Relaxed structures from a DFT study of the reaction O-GaEt2* + H2O → O-GaEt(OH)* + C2H6 (co-reactant's ligand exchange; following O-H* + GaEt3 → O-GaEt2* + C2H6; the grafted Ga is bonded to one O and one OH of the surface) on hydroxylated wurtzite ZnO(0001), with 5.6 bridging OH per nm²

They can include metastable forms and reference structures, such as a clean host or a free molecule. Learned potentials proposed many of the starting structures, and made any amorphous part.

A slab (C2GaH17O55Zn48), relaxed in r2SCAN+rVV10 with the first 54 atoms held:
123
Lattice="11.174 0 0 -5.587 9.677 0 0 0 27.5" pbc="T T F"
H 0.863 1.576 6
H 6.45 1.576 6
H 0.863 4.802 6
H 6.45 4.802 6
H 0.863 8.027 6
H 6.45 8.027 6
O 0.86 1.577 6.964
O 6.447 1.577 6.964
O 3.672 3.197 6.997
O 9.259 3.197 6.997
O 0.86 4.803 6.964
O 6.447 4.803 6.964
O -1.915 6.423 6.997
O 3.672 6.423 6.997
O 0.86 8.028 6.964
O 6.447 8.029 6.964
O -1.915 9.648 6.997
O 3.672 9.648 6.997
Zn 4.475 1.585 7.592
Zn 10.062 1.585 7.592
Zn 1.898 3.19 7.626
Zn 7.486 3.19 7.626
Zn -1.112 4.81 7.592
Zn 4.475 4.81 7.592
Zn -3.688 6.416 7.626
Zn 1.898 6.416 7.626
Zn -1.112 8.036 7.592
Zn 4.475 8.036 7.592
Zn -3.688 9.642 7.626
Zn 1.898 9.642 7.626
O 4.606 1.587 9.586
O 10.193 1.587 9.586
O 1.752 3.179 9.559
O 7.339 3.179 9.559
O -0.981 4.812 9.586
O 4.606 4.812 9.586
O 1.752 6.405 9.559
O 7.339 6.405 9.559
O -0.981 8.038 9.586
O 4.606 8.038 9.586
O -3.836 9.63 9.559
O 1.752 9.63 9.559
Zn 3.638 3.2 10.166
Zn 9.225 3.2 10.166
Zn -1.949 6.425 10.166
Zn 3.638 6.425 10.166
Zn -1.949 9.651 10.166
Zn 3.638 9.651 10.166
Zn 0.864 1.565 10.272
Zn 6.451 1.565 10.272
Zn 0.864 4.791 10.272
Zn 6.451 4.79 10.272
Zn 0.864 8.016 10.272
Zn 6.451 8.016 10.272
O 9.231 0.001 12.122
O 3.602 3.166 12.143
O 9.163 3.224 12.138
O 3.566 6.404 12.145
O -1.999 6.452 12.123
O -1.975 9.642 12.119
O 0.875 1.581 12.227
O 6.467 1.605 12.216
O 6.46 4.773 12.231
O 0.903 8.027 12.234
O 6.432 7.972 12.203
O 0.89 4.79 12.252
Zn 4.578 1.561 12.749
Zn 10.138 1.635 12.723
Zn -1.043 4.836 12.688
Zn 4.555 4.795 12.707
Zn -1.014 8.039 12.733
Zn 4.533 8.024 12.695
Zn -3.813 9.59 12.808
Zn 7.399 0.002 12.866
Zn 1.807 3.171 12.935
Zn 7.367 6.382 12.93
Zn 7.368 3.181 13.017
Zn 1.768 6.414 12.974
O 4.482 4.772 14.642
O -1.043 4.957 14.61
O 4.465 8.036 14.629
O 4.561 1.489 14.684
O -1.003 1.747 14.674
O -0.978 8.075 14.663
O 7.516 0.083 14.806
O -3.869 9.505 14.758
O 7.346 6.376 14.908
O 1.816 3.106 14.99
O 7.402 3.197 15.011
O 1.735 6.408 15.052
Zn 9.378 0.064 15.286
Zn 3.69 6.401 15.349
Zn -1.985 9.613 15.316
Zn 0.794 1.438 15.361
Zn 3.759 3.117 15.372
Zn -1.868 3.354 15.406
Zn -1.931 6.521 15.36
Zn 0.712 4.721 15.455
Zn 6.24 7.948 15.492
Zn 0.856 8.189 15.455
Zn 6.254 4.763 15.581
Zn 6.293 1.459 15.725
O 10.991 0.058 16.666
O 5.299 3.114 16.733
O 5.281 6.402 16.687
O -0.521 3.917 16.883
O 0.386 9.412 16.913
O -1.318 6.915 17.23
O -2.362 9.625 17.297
H -0.203 3.289 17.538
H -3.247 9.302 17.498
H 10.797 0.137 17.605
H 5.195 6.428 17.644
H 5.149 3.066 17.681
H -1.044 6.109 17.684
Ga -0.867 8.656 17.987
H 0.19 6.466 19.917
H 1.381 7.759 19.921
C -0.681 8.469 19.929
C 0.405 7.462 20.314
H -1.646 8.168 20.346
H -0.453 9.452 20.351
H 0.507 7.359 21.398

A slab (C2GaH17O55Zn48), relaxed in r2SCAN+rVV10 with the first 54 atoms held:
123
Lattice="11.174 0 0 -5.587 9.677 0 0 0 27.5" pbc="T T F"
H 0.863 1.576 6
H 6.45 1.576 6
H 0.863 4.802 6
H 6.45 4.801 6
H 0.863 8.027 6
H 6.45 8.027 6
O 0.86 1.577 6.964
O 6.447 1.577 6.964
O 3.672 3.197 6.997
O 9.259 3.197 6.997
O 0.86 4.803 6.964
O 6.447 4.803 6.964
O -1.915 6.423 6.997
O 3.672 6.423 6.997
O 0.86 8.028 6.964
O 6.447 8.029 6.964
O -1.915 9.648 6.997
O 3.672 9.649 6.997
Zn 4.475 1.585 7.592
Zn 10.062 1.585 7.592
Zn 1.898 3.19 7.625
Zn 7.486 3.19 7.625
Zn -1.112 4.81 7.592
Zn 4.475 4.81 7.592
Zn -3.689 6.416 7.625
Zn 1.899 6.416 7.625
Zn -1.112 8.036 7.592
Zn 4.475 8.036 7.592
Zn -3.689 9.642 7.625
Zn 1.898 9.642 7.625
O 4.606 1.587 9.586
O 10.193 1.587 9.586
O 1.751 3.179 9.559
O 7.339 3.179 9.559
O -0.981 4.812 9.586
O 4.606 4.812 9.586
O 1.752 6.405 9.559
O 7.339 6.405 9.559
O -0.981 8.038 9.586
O 4.606 8.038 9.586
O -3.836 9.63 9.559
O 1.751 9.63 9.559
Zn 3.638 3.2 10.166
Zn 9.225 3.2 10.166
Zn -1.949 6.425 10.166
Zn 3.638 6.425 10.166
Zn -1.949 9.651 10.166
Zn 3.638 9.651 10.166
Zn 0.864 1.565 10.272
Zn 6.451 1.565 10.272
Zn 0.864 4.791 10.272
Zn 6.451 4.79 10.272
Zn 0.864 8.016 10.272
Zn 6.451 8.016 10.272
O 3.598 3.16 12.136
O 9.18 3.21 12.112
O -2.026 6.403 12.096
O -1.978 9.632 12.106
O 0.868 1.578 12.222
O 6.497 1.577 12.245
O 0.931 4.815 12.242
O 6.417 4.771 12.207
O 3.582 6.452 12.178
O 0.912 8.038 12.244
O 6.426 8.035 12.218
O 3.597 9.63 12.162
Zn -1.008 4.818 12.638
Zn -1.024 8.004 12.64
Zn 4.577 1.552 12.698
Zn 10.123 1.592 12.693
Zn 4.518 4.806 12.712
Zn 4.556 8.043 12.836
Zn 1.794 3.166 12.928
Zn 7.389 3.22 12.936
Zn 7.323 6.397 12.856
Zn -3.788 9.628 12.874
Zn 1.779 6.437 13.019
Zn 1.801 9.649 12.989
O -0.974 4.867 14.545
O -1.057 7.896 14.535
O 4.583 1.452 14.633
O 10.089 1.681 14.614
O 4.421 4.756 14.638
O 7.257 6.345 14.803
O 4.595 8.076 14.815
O -3.744 9.632 14.835
O 7.429 3.291 14.93
O 1.805 3.092 14.965
O 7.39 0.021 15.052
O 1.736 6.453 15.117
Zn -2.017 6.353 15.223
Zn 3.737 3.072 15.321
Zn 0.721 1.474 15.422
Zn 6.363 1.692 15.447
Zn -1.827 3.312 15.376
Zn 0.756 4.718 15.442
Zn 3.72 6.418 15.433
Zn -1.857 9.519 15.361
Zn 9.357 0.064 15.462
Zn 6.479 8.007 15.538
Zn 6.204 4.81 15.571
Zn 0.602 8.138 15.568
O 5.319 3.02 16.676
O -0.482 3.82 16.845
O 5.205 6.185 16.824
O 10.765 0.61 16.853
O -0.733 8.96 16.905
O -1.81 6.19 17.178
H -0.225 3.108 17.442
H -1.246 5.43 17.413
O -3.701 8.181 17.353
H -5.553 9.664 17.442
H 5.225 2.841 17.615
H 4.964 5.823 17.682
H -4.168 7.454 17.789
Ga -1.84 7.925 17.948
C -1.66 7.93 19.898
H 0.52 7.874 19.939
H -0.23 6.283 19.999
C -0.329 7.317 20.343
H -2.501 7.374 20.325
H -1.751 8.958 20.26
H -0.225 7.306 21.431
